Relaxed surfaces of CoSnZn2 (P42/mnm)

Miller indices refer to the conventional cell with roughly a = 6.5 Å, c = 6.2 Å. A slab's termination, or an adsorbate's site, needn't be the most stable one. Unless it was free, the lattice is the bulk crystal's, which may come from another functional.

A (001) slab (8 Co, 8 Sn and 16 Zn atoms), relaxed in r2SCAN+rVV10 with the first 16 atoms held:
32
Lattice="6.2905 0 0 0 6.2905 0 0 0 26.1168" pbc="T T F"
Sn 3.145 0 10.517
Co 5.376 0.914 10.517
Sn 0 3.145 10.517
Co 0.914 5.376 10.517
Zn 0.936 0.936 12.186
Zn 4.081 2.209 12.224
Zn 2.209 4.081 12.224
Zn 5.355 5.355 12.186
Sn 3.145 0 13.893
Co 2.231 2.231 13.893
Sn 0 3.145 13.893
Co 4.059 4.059 13.893
Zn 0.936 0.936 15.6
Zn 4.081 2.209 15.563
Zn 2.209 4.081 15.563
Zn 5.355 5.355 15.6
Sn 3.145 0 6.931
Sn 0 3.145 6.931
Co 2.336 2.336 7.283
Co 3.955 3.955 7.283
Zn 0.938 0.938 8.779
Zn 4.171 2.12 8.816
Zn 2.12 4.171 8.816
Zn 5.353 5.353 8.779
Co 5.368 0.923 17.271
Co 0.923 5.368 17.271
Sn 3.145 0 17.356
Sn 0 3.145 17.356
Zn 1.047 1.047 18.685
Zn 3.982 2.308 18.728
Zn 2.308 3.982 18.728
Zn 5.244 5.244 18.685

A (001) slab (24 Co, 24 Sn and 48 Zn atoms), relaxed in r2SCAN+rVV10 with the first 36 atoms held:
96
Lattice="8.8962 0 0 4.4481 13.3442 0 0 0 27.8239" pbc="T T F"
Co 3.155 0 12.224
Co 5.741 0 12.224
Sn 2.224 2.224 12.224
Sn 6.672 2.224 12.224
Co 7.603 4.448 12.224
Co 10.189 4.448 12.224
Sn 2.224 6.672 12.224
Sn 6.672 6.672 12.224
Co 3.155 8.896 12.224
Co 5.741 8.896 12.224
Sn 6.672 11.12 12.224
Sn 11.12 11.12 12.224
Zn 1.323 0 13.931
Zn 7.573 0 13.931
Zn 4.448 1.323 13.893
Zn 8.896 3.125 13.893
Zn 3.125 4.448 13.931
Zn 5.771 4.448 13.931
Zn 8.896 5.771 13.893
Zn 4.448 7.573 13.893
Zn 7.573 8.896 13.931
Zn 10.22 8.896 13.931
Zn 4.448 10.22 13.893
Zn 8.896 12.021 13.893
Co 8.896 1.293 15.6
Sn 2.224 2.224 15.6
Sn 6.672 2.224 15.6
Co 4.448 3.155 15.6
Co 4.448 5.741 15.6
Sn 2.224 6.672 15.6
Sn 6.672 6.672 15.6
Co 8.896 7.603 15.6
Co 8.896 10.189 15.6
Sn 6.672 11.12 15.6
Sn 11.12 11.12 15.6
Co 4.448 12.051 15.6
Zn 4.448 1.113 7.591
Zn 8.896 3.335 7.591
Zn 2.739 4.616 7.664
Zn 6.157 4.616 7.664
Zn 6.157 13.176 7.664
Zn 11.635 13.176 7.664
Zn 8.896 5.71 7.764
Zn 8.896 12.083 7.764
Sn 6.555 7.145 8.502
Sn 11.237 7.145 8.502
Sn 6.555 10.647 8.502
Sn 11.237 10.647 8.502
Sn 2.224 2.224 8.733
Sn 6.672 2.224 8.733
Co 8.896 1.178 8.856
Co 4.448 3.27 8.856
Co 4.448 5.874 8.852
Co 4.448 11.918 8.852
Co 8.896 7.774 8.99
Co 8.896 10.018 8.99
Zn 3.09 4.567 10.486
Zn 5.806 4.567 10.486
Zn 8.896 5.807 10.527
Zn 8.896 11.985 10.527
Zn 5.806 13.225 10.486
Zn 11.986 13.225 10.486
Zn 4.448 1.361 10.568
Zn 8.896 3.087 10.568
Zn 4.448 7.581 10.56
Zn 4.448 10.212 10.56
Zn 7.562 8.896 10.678
Zn 10.23 8.896 10.678
Zn 8.896 5.793 17.226
Zn 8.896 11.999 17.226
Zn 1.335 0.015 17.317
Zn 7.561 0.015 17.317
Zn 4.448 1.549 17.316
Zn 8.896 2.899 17.316
Zn 3.113 4.434 17.317
Zn 5.783 4.434 17.317
Zn 7.587 8.896 17.279
Zn 10.206 8.896 17.279
Zn 4.448 7.544 17.357
Zn 4.448 10.249 17.357
Co 3.333 0.081 18.827
Co 5.563 0.081 18.827
Co 7.781 4.367 18.827
Co 10.011 4.367 18.827
Co 3.03 8.896 18.951
Co 5.866 8.896 18.951
Sn 2.175 6.505 19.219
Sn 6.722 6.505 19.219
Sn 6.722 11.287 19.219
Sn 11.071 11.287 19.219
Sn 2.224 2.224 19.265
Sn 6.672 2.224 19.265
Zn 4.448 7.566 20.292
Zn 4.448 10.226 20.292
Zn 7.733 8.896 20.387
Zn 10.059 8.896 20.387
